Relaxed structures from a DFT study of these cases:
- the etch reaction HfF4(s) + HI(g) → HfF3I(g) + HF(g) of bulk HfF4 (C2/c)
- the reaction Hf* + F* + SiI4(g) → HfI* + SiFI3(g) at a top Hf atom (originally bonded to 6 F) on HfF4(100)
- the reaction Hf* + 4 F* + SiI4(g) → Hf vacancy + HfF3I(g) + SiFI3(g) at a top Hf atom (originally bonded to 6 F) on HfF4(100)
- the reaction Hf* + 4 F* → Hf vacancy + HfF4(g) at a top Hf atom (originally bonded to 6 F) on HfF4(100)
- the reaction Hf* + 4 F* + HI(g) → Hf vacancy + HfF3I(g) + HF(g) at a top Hf atom (originally bonded to 6 F) on HfF4(100)
- the reaction Hf* + F* + HI(g) → HfI* + HF(g) at a top Hf atom (originally bonded to 6 F) on HfF4(100)
- the reaction HfI* + 3 F* → Hf vacancy + HfF3I(g) at a top Hf atom (originally bonded to 6 F) on HfF4(100)
- a top Hf atom (originally bonded to 6 F) carrying 1 I (the surface has 1 F fewer) on HfF4(100)

They can include metastable forms and reference structures, such as a clean host or a free molecule. Learned potentials proposed many of the starting structures, and made any amorphous part.

A slab (127 F, 32 Hf and 1 I atoms), relaxed in r2SCAN+rVV10 with the first 54 atoms held:
160
Lattice="12.5099 0 0 -3.1301 12.1119 0 0 0 32.5" pbc="T T F"
F 6.862 3.337 6
F -0.847 4.198 6.009
F -0.958 9.393 6
F 3.844 10.254 6.009
F 12.185 1.041 6.611
F 3.534 3.062 6.595
F 4.365 7.097 6.611
F 8.224 9.118 6.595
F 9.27 5.714 6.898
F 1.45 11.769 6.898
F 7.005 0.626 7.086
F -0.815 6.682 7.086
F 9.272 3.13 7.294
F 1.452 9.186 7.294
Hf 7.364 2.529 7.61
Hf 10.753 4.718 7.566
Hf -0.456 8.585 7.61
Hf 2.933 10.774 7.566
F 1.586 2.205 8.095
F 6.276 8.261 8.095
F 4.196 5.037 8.199
F 8.885 11.093 8.199
F 5.468 2.561 8.308
F 10.158 8.617 8.308
F 11.482 2.902 8.389
F 3.661 8.958 8.389
Hf -0.117 1.059 8.47
Hf 3.429 3.119 8.461
Hf 4.573 7.115 8.47
Hf 8.118 9.175 8.461
F 7.421 4.031 8.985
F -0.319 5.206 9.028
F -0.399 10.087 8.985
F 4.371 11.262 9.028
F 1.973 4.347 9.243
F 6.662 10.404 9.243
F 10.512 0.708 9.254
F 3.602 1.217 9.28
F 8.157 1.512 9.276
F 6.129 6.044 9.302
F 2.691 6.764 9.254
F 8.292 7.274 9.28
F 0.337 7.568 9.277
F -1.691 12.1 9.302
F 9.638 5.04 9.384
F 1.818 11.096 9.384
F 0.243 1.979 10.409
F 4.248 3.604 10.396
Hf 7.881 5.522 10.368
Hf 1.084 5.927 10.354
F 4.932 8.034 10.41
F 8.938 9.661 10.396
Hf 0.06 11.578 10.368
Hf 5.774 11.983 10.354
F 7.153 0.307 11.405
F 6.285 4.602 11.413
F 2.78 5.401 11.415
F -0.666 6.364 11.41
F -1.535 10.656 11.411
F 7.469 11.456 11.415
F 4.663 0.394 11.501
F 2.288 0.923 11.52
F 9.438 1.511 11.52
F 8.66 3.918 11.47
F 0.611 4.204 11.455
F 9.353 6.449 11.503
F 6.978 6.98 11.52
F 1.617 7.567 11.519
F 0.84 9.971 11.466
F 5.301 10.259 11.455
F 0.001 0.391 12.346
Hf 0.915 2.272 12.334
Hf 4.385 4.428 12.311
F 4.692 6.447 12.346
Hf 5.605 8.327 12.334
Hf 9.075 10.484 12.31
F 2.783 3.084 12.367
F 7.473 9.14 12.367
F 5.167 2.573 12.733
F 11.424 2.577 12.708
F 3.605 8.632 12.707
F 9.856 8.628 12.735
Hf 5.963 0.712 13.106
F 7.554 2.067 13.088
Hf 9.432 2.869 13.132
F 10.33 4.756 13.077
Hf 10.651 6.768 13.111
F -0.267 8.122 13.097
Hf 1.612 8.924 13.128
F 2.512 10.812 13.073
F 0.9 3.61 13.94
F 5.7 4.765 13.926
F -0.21 5.776 13.925
F 5.591 9.664 13.94
F -2.117 10.817 13.918
F 4.482 11.832 13.919
F 4.017 0.523 13.988
F 9.741 0.986 14.026
F 1.603 1.218 14.034
F 8.087 4.174 14.038
F 3.179 4.913 13.973
F 8.703 6.574 13.989
F 1.92 7.041 14.025
F 6.292 7.274 14.037
F 0.27 10.236 14.025
F 7.87 10.969 13.973
F 6.085 1.442 15.026
F 10.199 3.206 15.047
F -1.743 7.491 15.037
F 2.376 9.261 15.043
Hf 1.431 5.269 15.074
Hf 7.151 5.691 15.094
Hf 6.12 11.323 15.071
Hf -0.665 11.743 15.085
F 8.31 0.778 16.136
F 2.335 3.685 16.056
F 0.488 6.834 16.14
F 7.027 9.743 16.06
F 6.74 3.932 16.201
F -0.162 4.433 16.161
F 8.908 5.225 16.203
F 5.37 6.017 16.18
F -1.072 9.977 16.188
F 4.529 10.486 16.158
F 1.088 11.28 16.195
F -2.441 12.053 16.163
F 10.582 0.031 16.449
F 2.808 1.169 16.412
F 2.766 6.093 16.447
F 7.507 7.231 16.413
Hf 6.883 2.015 16.968
F 4.869 2.415 17.046
Hf 10.464 4.122 16.979
Hf -0.937 8.069 16.976
Hf 2.643 10.179 16.974
F 11.522 2.288 17.131
F 3.7 8.346 17.136
F 9.56 8.489 17.07
F 8.799 2.901 17.241
F 0.979 8.959 17.241
F 6.201 0.08 17.331
F 10.888 6.134 17.351
Hf 12.017 0.458 17.829
Hf 4.184 6.517 17.847
Hf 2.928 2.68 17.868
Hf 7.61 8.742 17.877
F 4.099 4.508 18.092
F 8.775 10.574 18.151
F 5.946 7.333 18.346
F 1.266 1.26 18.365
F 1.579 3.847 18.539
F 6.271 9.925 18.544
F 6.85 2.211 18.829
F 10.549 4.03 18.846
F -0.96 8.268 18.838
F 2.707 10.128 18.843
F 11.076 0.744 19.422
F 3.673 1.959 19.433
F 8.334 7.999 19.443
I 2.867 6.875 20.148

A slab (127 F, 32 Hf and 1 I atoms), relaxed in r2SCAN+rVV10 with the first 54 atoms held:
160
Lattice="12.5099 0 0 -3.1301 12.1119 0 0 0 32.5" pbc="T T F"
F 6.862 3.337 6
F -0.847 4.198 6.009
F -0.958 9.393 6
F 3.844 10.254 6.009
F 12.185 1.041 6.611
F 3.534 3.062 6.595
F 4.365 7.097 6.611
F 8.224 9.118 6.595
F 9.27 5.714 6.898
F 1.45 11.769 6.898
F 7.005 0.626 7.086
F -0.815 6.682 7.086
F 9.272 3.13 7.294
F 1.452 9.186 7.294
Hf 7.364 2.529 7.61
Hf 10.753 4.718 7.566
Hf -0.456 8.585 7.61
Hf 2.933 10.774 7.566
F 1.586 2.205 8.095
F 6.276 8.261 8.095
F 4.196 5.037 8.199
F 8.885 11.093 8.199
F 5.468 2.561 8.308
F 10.158 8.617 8.308
F 11.482 2.902 8.389
F 3.661 8.958 8.389
Hf -0.117 1.059 8.47
Hf 3.429 3.119 8.461
Hf 4.573 7.115 8.47
Hf 8.118 9.175 8.461
F 7.421 4.031 8.985
F -0.319 5.206 9.028
F -0.399 10.087 8.985
F 4.371 11.262 9.028
F 1.973 4.347 9.243
F 6.662 10.404 9.243
F 10.512 0.708 9.254
F 3.602 1.217 9.28
F 8.157 1.512 9.276
F 6.129 6.044 9.302
F 2.691 6.764 9.254
F 8.292 7.274 9.28
F 0.337 7.568 9.277
F -1.691 12.1 9.302
F 9.638 5.04 9.384
F 1.818 11.096 9.384
F 0.243 1.979 10.409
F 4.248 3.604 10.396
Hf 7.881 5.522 10.368
Hf 1.084 5.927 10.354
F 4.932 8.034 10.41
F 8.938 9.661 10.396
Hf 0.06 11.578 10.368
Hf 5.774 11.983 10.354
F 7.157 0.31 11.411
F 0.604 4.197 11.442
F 6.293 4.598 11.406
F 2.766 5.393 11.419
F -0.65 6.366 11.43
F -1.545 10.658 11.412
F 7.463 11.458 11.433
F 4.661 0.401 11.495
F 2.285 0.918 11.522
F 9.44 1.516 11.505
F 8.671 3.91 11.456
F 9.371 6.44 11.499
F 6.983 6.988 11.502
F 1.625 7.572 11.525
F 0.822 9.969 11.469
F 5.299 10.264 11.473
Hf 0.919 2.274 12.335
Hf 4.386 4.429 12.307
F 4.683 6.445 12.309
Hf 5.604 8.326 12.33
Hf 9.074 10.48 12.317
F -0.001 0.387 12.362
F 2.789 3.079 12.362
F 7.471 9.143 12.364
F 5.173 2.57 12.725
F 11.428 2.558 12.716
F 3.615 8.635 12.741
F 9.861 8.627 12.742
F 2.496 10.812 13.047
Hf 5.951 0.712 13.106
F 7.561 2.05 13.11
Hf 9.437 2.867 13.114
F 10.365 4.744 13.07
Hf 10.659 6.764 13.128
F -0.268 8.122 13.119
Hf 1.607 8.925 13.133
F 0.901 3.638 13.914
F 5.708 4.765 13.896
F 8.727 6.575 13.94
F -2.125 10.817 13.925
F 4.454 11.8 13.934
F 4.01 0.51 13.991
F 9.722 0.951 13.99
F 1.616 1.225 14.037
F 8.103 4.193 13.972
F 3.19 4.907 13.97
F -0.218 5.807 13.991
F 1.928 7.045 14.045
F 6.298 7.251 13.969
F 5.625 9.641 13.994
F 0.248 10.229 14.041
F 7.863 10.915 14.031
F 6.064 1.429 15.026
F 10.182 3.171 15.039
F 2.34 9.298 15.035
Hf 1.461 5.262 15.101
Hf 7.179 5.688 15.057
F -1.764 7.51 15.095
Hf 6.093 11.341 15.067
Hf -0.675 11.741 15.099
F 2.307 3.621 16.023
F 8.281 0.758 16.142
F 6.76 3.904 16.109
F -0.16 4.424 16.146
F 8.941 5.238 16.142
F 5.434 6.057 16.109
F -2.45 12.085 16.126
F 0.56 6.846 16.204
F 7.583 7.366 16.162
F -1.18 9.931 16.226
F 4.5 10.451 16.187
F 1.035 11.264 16.218
F 6.943 9.863 16.314
F 10.589 0.123 16.375
F 2.815 1.163 16.442
F 2.847 5.974 16.46
Hf 6.861 2.028 16.965
F 4.867 2.482 17.05
Hf 10.458 4.112 16.971
Hf -0.894 8.033 17.016
Hf 2.613 10.172 16.989
F 3.339 8.233 17.113
F 11.534 2.312 17.161
F 8.784 2.896 17.215
F 6.158 0.093 17.311
F -1.573 6.09 17.346
F 0.903 9.036 17.3
F 9.562 8.256 17.441
F 5.61 8.252 17.747
Hf 12.018 0.461 17.793
Hf 4.332 6.567 17.822
Hf 7.622 8.671 17.84
Hf 2.92 2.721 17.875
F 8.783 10.554 17.959
F 4.019 4.547 18.149
F 1.242 1.248 18.374
F 1.514 3.839 18.515
F 6.853 2.18 18.83
F 10.491 4.028 18.841
F -0.849 8.121 18.891
F 2.813 10.126 18.85
I 7.078 5.956 19.075
F 11.003 0.607 19.361
F 3.636 1.937 19.425
F 3.581 6.894 19.502
F 7.291 9.265 19.587

A slab (127 F, 32 Hf and 1 I atoms), relaxed in r2SCAN+rVV10 with the first 54 atoms held:
160
Lattice="12.5099 0 0 -3.1301 12.1119 0 0 0 32.5" pbc="T T F"
F 6.862 3.337 6
F -0.847 4.198 6.009
F -0.958 9.393 6
F 3.844 10.254 6.009
F 12.185 1.041 6.611
F 3.534 3.062 6.595
F 4.365 7.097 6.611
F 8.224 9.118 6.595
F 9.27 5.714 6.898
F 1.45 11.769 6.898
F 7.005 0.626 7.086
F -0.815 6.682 7.086
F 9.272 3.13 7.294
F 1.452 9.186 7.294
Hf 7.364 2.529 7.61
Hf 10.753 4.718 7.566
Hf -0.456 8.585 7.61
Hf 2.933 10.774 7.566
F 1.586 2.205 8.095
F 6.276 8.261 8.095
F 4.196 5.037 8.199
F 8.885 11.093 8.199
F 5.468 2.561 8.308
F 10.158 8.617 8.308
F 11.482 2.902 8.389
F 3.661 8.958 8.389
Hf -0.117 1.059 8.47
Hf 3.429 3.119 8.461
Hf 4.573 7.115 8.47
Hf 8.118 9.175 8.461
F 7.421 4.031 8.985
F -0.319 5.206 9.028
F -0.399 10.087 8.985
F 4.371 11.262 9.028
F 1.973 4.347 9.243
F 6.662 10.404 9.243
F 10.512 0.708 9.254
F 3.602 1.217 9.28
F 8.157 1.512 9.276
F 6.129 6.044 9.302
F 2.691 6.764 9.254
F 8.292 7.274 9.28
F 0.337 7.568 9.277
F -1.691 12.1 9.302
F 9.638 5.04 9.384
F 1.818 11.096 9.384
F 0.243 1.979 10.409
F 4.248 3.604 10.396
Hf 7.881 5.522 10.368
Hf 1.084 5.927 10.354
F 4.932 8.034 10.41
F 8.938 9.661 10.396
Hf 0.06 11.578 10.368
Hf 5.774 11.983 10.354
F 7.151 0.306 11.404
F 0.613 4.202 11.446
F 6.287 4.605 11.406
F 2.784 5.405 11.412
F -0.662 6.365 11.42
F 0.842 9.966 11.448
F -1.538 10.648 11.417
F 7.465 11.458 11.429
F 4.656 0.398 11.502
F 2.281 0.909 11.534
F 9.439 1.519 11.504
F 8.663 3.919 11.469
F 9.352 6.439 11.522
F 6.977 6.986 11.503
F 1.621 7.569 11.514
F 5.301 10.262 11.466
Hf 0.915 2.272 12.341
Hf 4.384 4.429 12.302
Hf 5.608 8.327 12.332
Hf 9.077 10.479 12.315
F -0.003 0.386 12.359
F 2.785 3.076 12.352
F 4.695 6.451 12.361
F 7.473 9.144 12.354
F 5.169 2.575 12.715
F 11.423 2.57 12.701
F 3.612 8.644 12.717
F 9.851 8.621 12.759
Hf 5.95 0.719 13.104
F 7.558 2.059 13.08
Hf 9.434 2.868 13.119
F 10.347 4.747 13.087
Hf 10.665 6.76 13.13
F -0.268 8.131 13.106
Hf 1.609 8.925 13.119
F 2.505 10.818 13.064
F 0.901 3.623 13.917
F 5.716 4.75 13.901
F -2.137 10.818 13.937
F 4.467 11.822 13.912
F 4.013 0.543 14.008
F 9.738 0.965 13.984
F 8.089 4.162 14.032
F 3.199 4.889 13.965
F -0.197 5.798 13.953
F 8.736 6.561 14.021
F 1.937 7.037 14.012
F 6.366 7.28 13.998
F 5.611 9.651 13.968
F 0.253 10.274 13.968
F 7.862 10.926 14.009
F 1.583 1.21 14.065
F 6.087 1.467 15.013
F 10.195 3.174 15.042
F 2.307 9.269 15.033
Hf 6.096 11.35 15.047
Hf 1.478 5.266 15.098
Hf 7.142 5.667 15.08
F -1.715 7.49 15.071
Hf -0.664 11.731 15.095
F 2.289 3.614 16.022
F 5.363 6.151 16.031
F 8.3 0.786 16.12
F -0.176 4.458 16.139
F -1.045 9.91 16.144
F 6.705 3.95 16.203
F 8.911 5.212 16.189
F 0.56 6.84 16.184
F 6.949 9.83 16.223
F 4.525 10.481 16.155
F 1.069 11.249 16.199
F -2.447 11.939 16.238
F 10.595 0.095 16.377
F 2.837 6.007 16.426
F 7.553 7.198 16.448
F 2.772 1.138 16.452
Hf 6.859 2.021 16.978
Hf 10.463 4.124 16.963
Hf -0.869 8.046 16.985
Hf 2.651 10.142 16.981
F 11.568 2.305 17.113
F 4.86 2.403 17.081
F 3.562 8.289 17.057
F 9.583 8.502 17.082
F 8.793 2.903 17.223
F 6.19 0.074 17.28
F 0.965 8.98 17.345
F 10.888 6.139 17.353
Hf 11.981 0.49 17.819
Hf 7.699 8.688 17.797
Hf 2.882 2.689 17.88
Hf 4.349 6.505 17.876
F 3.904 4.479 18.066
F 5.765 8.305 18.101
F 8.462 10.582 18.222
F 1.225 1.152 18.427
F 1.398 3.721 18.49
F 6.028 5.869 18.535
F 6.894 2.116 18.842
F 10.551 4.017 18.826
F -1.03 8.273 18.841
F 2.85 10.156 18.842
F 10.962 0.767 19.368
F 3.591 1.941 19.451
F 8.152 8.098 19.509
I 2.908 6.943 20.12

A slab (127 F, 32 Hf and 1 I atoms), relaxed in r2SCAN+rVV10 with the first 54 atoms held:
160
Lattice="12.5099 0 0 -3.1301 12.1119 0 0 0 32.5" pbc="T T F"
F 6.862 3.337 6
F -0.847 4.198 6.009
F -0.958 9.393 6
F 3.844 10.254 6.009
F 12.185 1.041 6.611
F 3.534 3.062 6.595
F 4.365 7.097 6.611
F 8.224 9.118 6.595
F 9.27 5.714 6.898
F 1.45 11.769 6.898
F 7.005 0.626 7.086
F -0.815 6.682 7.086
F 9.272 3.13 7.294
F 1.452 9.186 7.294
Hf 7.364 2.529 7.61
Hf 10.753 4.718 7.566
Hf -0.456 8.585 7.61
Hf 2.933 10.774 7.566
F 1.586 2.205 8.095
F 6.276 8.261 8.095
F 4.196 5.037 8.199
F 8.885 11.093 8.199
F 5.468 2.561 8.308
F 10.158 8.617 8.308
F 11.482 2.902 8.389
F 3.661 8.958 8.389
Hf -0.117 1.059 8.47
Hf 3.429 3.119 8.461
Hf 4.573 7.115 8.47
Hf 8.118 9.175 8.461
F 7.421 4.031 8.985
F -0.319 5.206 9.028
F -0.399 10.087 8.985
F 4.371 11.262 9.028
F 1.973 4.347 9.243
F 6.662 10.404 9.243
F 10.512 0.708 9.254
F 3.602 1.217 9.28
F 8.157 1.512 9.276
F 6.129 6.044 9.302
F 2.691 6.764 9.254
F 8.292 7.274 9.28
F 0.337 7.568 9.277
F -1.691 12.1 9.302
F 9.638 5.04 9.384
F 1.818 11.096 9.384
F 0.243 1.979 10.409
F 4.248 3.604 10.396
Hf 7.881 5.522 10.368
Hf 1.084 5.927 10.354
F 4.932 8.034 10.41
F 8.938 9.661 10.396
Hf 0.06 11.578 10.368
Hf 5.774 11.983 10.354
F 7.161 0.304 11.425
F 6.281 4.603 11.409
F 2.768 5.397 11.439
F -0.66 6.366 11.417
F 0.849 9.956 11.437
F 5.305 10.261 11.446
F -1.53 10.658 11.425
F 7.476 11.46 11.404
F 4.666 0.39 11.501
F 2.288 0.922 11.523
F 9.437 1.51 11.525
F 8.662 3.913 11.457
F 0.602 4.2 11.459
F 9.351 6.446 11.512
F 6.975 6.982 11.51
F 1.626 7.565 11.505
F 0.007 0.392 12.349
Hf 0.911 2.276 12.339
Hf 4.384 4.428 12.32
Hf 5.608 8.327 12.327
Hf 9.073 10.484 12.306
F 2.778 3.082 12.359
F 4.682 6.448 12.357
F 7.478 9.142 12.365
F 5.162 2.57 12.723
F 11.423 2.567 12.741
F 3.607 8.63 12.693
F 9.874 8.635 12.736
Hf 5.961 0.717 13.112
F 7.547 2.075 13.095
Hf 9.418 2.883 13.13
F 10.347 4.753 13.069
Hf 10.65 6.766 13.125
F -0.249 8.103 13.113
Hf 1.62 8.913 13.104
F 2.518 10.808 13.057
F 5.699 4.769 13.908
F 5.567 9.693 13.911
F 0.24 10.26 13.916
F -2.159 10.827 13.95
F 7.851 10.99 13.946
F 4.04 0.528 13.983
F 9.712 0.988 14.032
F 1.627 1.21 14.038
F 0.909 3.607 13.961
F 8.082 4.22 13.998
F 3.184 4.826 14.042
F -0.207 5.776 13.952
F 8.722 6.598 14.008
F 1.943 7 14.008
F 6.319 7.303 14.009
F 4.435 11.85 13.992
F 6.072 1.516 15.038
F 2.321 9.236 15.011
Hf -0.636 11.707 15.042
F 10.134 3.219 15.057
Hf 1.435 5.276 15.101
Hf 7.131 5.721 15.112
F -1.721 7.483 15.052
Hf 6.115 11.314 15.068
F 7.049 9.718 15.978
F 5.325 6.087 16.066
F -1.079 9.951 16.131
F 1.09 11.197 16.129
F 0.823 0.017 16.242
F 8.363 0.784 16.181
F 2.093 3.598 16.231
F 6.759 3.921 16.155
F -0.223 4.456 16.163
F 8.892 5.237 16.205
F 0.52 6.834 16.184
F 4.557 10.459 16.183
F 2.984 1.137 16.365
F 7.504 7.222 16.444
F 7.507 12.097 16.421
F 2.819 5.968 16.465
Hf 6.926 2.018 16.958
Hf 10.429 4.149 16.98
Hf -0.947 8.074 16.993
Hf 2.656 10.12 16.976
F 11.388 2.271 17.069
F 4.891 2.602 17.113
F 3.572 8.293 17.105
F 9.544 8.487 17.057
F 6.158 0.099 17.207
F 8.773 2.933 17.322
F 0.942 8.976 17.289
F 10.872 6.152 17.377
Hf 12.023 0.494 17.791
Hf 3.025 2.566 17.805
Hf 4.292 6.435 17.923
Hf 7.608 8.843 17.854
F 5.804 7.832 18.149
F 8.985 10.634 18.106
F 1.161 1.698 18.212
F 3.278 4.43 18.377
F 5.673 5.266 18.508
F 6.528 10.313 18.458
F 6.817 2.072 18.822
F 10.667 4.024 18.837
F -1.018 8.301 18.85
F 2.716 10.229 18.838
F 3.532 1.679 19.376
F 8.247 8.081 19.446
F 11.335 0.786 19.501
I 2.989 7.09 20.211

A molecule (3 F, 1 Hf and 1 I atoms), relaxed in r2SCAN+rVV10:
5
pbc="F F F"
Hf 0.115 -0.025 -0.079
F 0.248 1.237 -1.463
F 0.029 -1.735 -0.848
F 1.674 0.075 0.961
I -2.065 0.448 1.429
